Relaxed structures: Immm CsO(013) on Fm-3m RbH(100)

2 cells of CsO(013) on 5 of RbH(100), with [100] along [011]; the film is strained by +2.5% and −1.5% in the plane and +0.0% along its normal. The learned potential PET-MAD placed the film on the substrate, for up to three pairs of terminations. DFT then relaxed up to 6 Å on each side of the interface, with the rest of the substrate held and the rest of the film rigid, and the same atoms of each slab alone.

The interface (32 Cs, 35 H, 32 O and 35 Rb atoms), relaxed in r2SCAN+rVV10:
134
Lattice="4.2148 0 0 0 21.0742 0 0 0 53.76" pbc="T T F"
Rb 4.214 -0.001 6.862
H 2.102 2.103 6.936
Rb 4.214 4.213 6.862
H 2.102 6.318 6.936
Rb 4.214 8.428 6.862
H 2.102 10.533 6.936
Rb 4.214 12.643 6.862
H 2.102 14.748 6.936
Rb 4.214 16.858 6.862
H 2.102 18.963 6.936
H 4.213 0.002 9.827
Rb 2.117 2.116 9.842
H 4.213 4.217 9.827
Rb 2.117 6.33 9.842
H 4.213 8.431 9.827
Rb 2.117 10.545 9.842
H 4.213 12.646 9.827
Rb 2.117 14.76 9.842
H 4.213 16.861 9.827
Rb 2.117 18.975 9.842
Rb 0 0 12.822
H 2.107 2.107 12.822
Rb 0 4.215 12.822
H 2.107 6.322 12.822
Rb 0 8.43 12.822
H 2.107 10.537 12.822
Rb 0 12.645 12.822
H 2.107 14.752 12.822
Rb 0 16.859 12.822
H 2.107 18.967 12.822
H 0 0 15.803
Rb 2.107 2.107 15.803
H 0 4.215 15.803
Rb 2.107 6.322 15.803
H 0 8.43 15.803
Rb 2.107 10.537 15.803
H 0 12.645 15.803
Rb 2.107 14.752 15.803
H 0 16.859 15.803
Rb 2.107 18.967 15.803
Rb 0 0 18.783
H 2.107 2.107 18.783
Rb 0 4.215 18.783
H 2.107 6.322 18.783
Rb 0 8.43 18.783
H 2.107 10.537 18.783
Rb 0 12.645 18.783
H 2.107 14.752 18.783
Rb 0 16.859 18.783
H 2.107 18.967 18.783
Rb 2.112 6.29 21.718
H 0.005 8.424 21.709
Rb 2.114 10.537 21.719
H 0.006 0.009 21.777
Rb 2.113 2.141 21.766
H 0.005 4.223 21.801
H 0.007 12.609 21.788
Rb 2.117 14.73 21.77
H 0.009 16.834 21.826
Rb 2.116 18.941 21.79
Rb 0.006 8.397 24.546
H 2.113 6.374 24.637
Rb 0.013 0.079 24.666
H 2.115 2.166 24.739
H 2.117 10.451 24.7
H 2.127 14.645 24.709
Rb 0.022 12.568 24.772
Rb 0.027 16.74 24.846
H 2.12 18.993 24.756
Rb 0.005 4.302 24.876
Cs 2.111 8.133 27.727
Cs 4.125 18.949 27.851
O 0.004 6.684 28.973
O 2.024 17.371 28.954
O 0.004 8.063 29.55
Cs 0.009 3.686 29.705
Cs 2.08 14.267 29.696
O 2.027 18.69 29.654
Cs 2.111 6.743 31.038
Cs 4.141 17.292 31.042
O 4.199 12.953 31.224
O 2.116 2.406 31.253
O 2.116 3.84 31.671
O 4.196 14.381 31.663
Cs 0.008 9.946 31.923
Cs 2.108 20.505 31.951
Cs 0.007 2.417 33.216
Cs 2.097 12.952 33.198
O 2.118 8.53 33.461
O 0.006 19.064 33.472
O 2.119 9.9 34.06
O 0.012 20.437 34.06
Cs 2.113 5.441 34.354
Cs 0.005 15.978 34.354
Cs 0.008 8.511 35.521
Cs 2.115 19.049 35.521
O 0.008 4.06 35.817
O 2.116 14.597 35.817
O 0.012 5.457 36.383
O 2.119 15.994 36.383
Cs 0.005 0.998 36.677
Cs 2.113 11.535 36.677
Cs 2.115 4.068 37.844
Cs 0.008 14.605 37.844
O 0.008 10.154 38.139
O 2.116 20.691 38.139
O 2.119 1.014 38.706
O 0.012 11.551 38.706
Cs 0.005 7.092 39
Cs 2.113 17.629 39
Cs 2.115 10.162 40.167
Cs 0.008 20.699 40.167
O 2.116 5.711 40.462
O 0.008 16.248 40.462
O 2.119 7.108 41.029
O 0.012 17.645 41.029
Cs 2.101 2.656 41.314
Cs 4.208 13.194 41.314
Cs 0.004 5.684 42.561
Cs 2.111 16.221 42.561
O 4.206 1.248 42.791
O 2.098 11.785 42.791
O 4.208 2.671 43.279
O 2.101 13.208 43.279
Cs 2.078 8.862 43.514
Cs 4.185 19.399 43.514
Cs 2.096 1.427 44.831
Cs 4.204 11.964 44.831
O 4.182 7.529 44.992
O 2.074 18.066 44.992
O 4.181 8.938 45.547
O 2.074 19.475 45.547
Cs 2.073 7.554 46.887
Cs 4.181 18.091 46.887

The strained slab of Immm CsO(013) alone (32 Cs and 32 O atoms), relaxed in r2SCAN+rVV10:
64
Lattice="4.2148 0 0 0 21.0742 0 0 0 33.6" pbc="T T F"
Cs 2.068 8.004 7.202
Cs 4.126 18.545 7.205
O 4.176 6.678 8.532
O 2.021 17.216 8.533
O 4.177 8.088 9.035
O 2.022 18.625 9.039
Cs 4.203 3.712 9.278
Cs 2.078 14.246 9.278
Cs 2.072 6.794 10.585
Cs 4.134 17.329 10.586
O 2.1 2.435 10.814
O 4.194 12.97 10.814
O 2.099 3.865 11.245
O 4.191 14.401 11.244
Cs 0.013 9.983 11.468
Cs 2.116 20.52 11.469
Cs 4.212 2.438 12.774
Cs 2.094 12.975 12.775
O 2.132 8.558 12.996
O 0.022 19.095 12.996
O 2.14 9.926 13.601
O 0.032 20.463 13.601
Cs 2.133 5.466 13.895
Cs 0.025 16.003 13.895
Cs 0.028 8.537 15.062
Cs 2.135 19.074 15.062
O 0.029 4.085 15.357
O 2.136 14.623 15.357
O 0.032 5.482 15.924
O 2.14 16.02 15.924
Cs 0.025 1.023 16.218
Cs 2.133 11.56 16.218
Cs 2.135 4.094 17.385
Cs 0.028 14.631 17.385
O 0.029 10.18 17.68
O 2.136 20.717 17.68
O 2.14 1.039 18.247
O 0.032 11.576 18.247
Cs 0.025 7.117 18.541
Cs 2.133 17.654 18.541
Cs 2.135 10.188 19.708
Cs 0.028 20.725 19.708
O 2.136 5.736 20.003
O 0.029 16.273 20.003
O 2.14 7.133 20.57
O 0.032 17.67 20.57
Cs 2.121 2.682 20.855
Cs 0.014 13.219 20.855
Cs 0.024 5.709 22.102
Cs 2.131 16.247 22.102
O 0.011 1.273 22.331
O 2.119 11.81 22.331
O 0.014 2.697 22.82
O 2.121 13.234 22.82
Cs 2.098 8.887 23.055
Cs 4.205 19.424 23.055
Cs 2.116 1.452 24.372
Cs 0.009 11.989 24.372
O 4.202 7.554 24.533
O 2.095 18.091 24.533
O 4.202 8.963 25.088
O 2.094 19.5 25.088
Cs 2.094 7.58 26.428
Cs 4.201 18.117 26.428
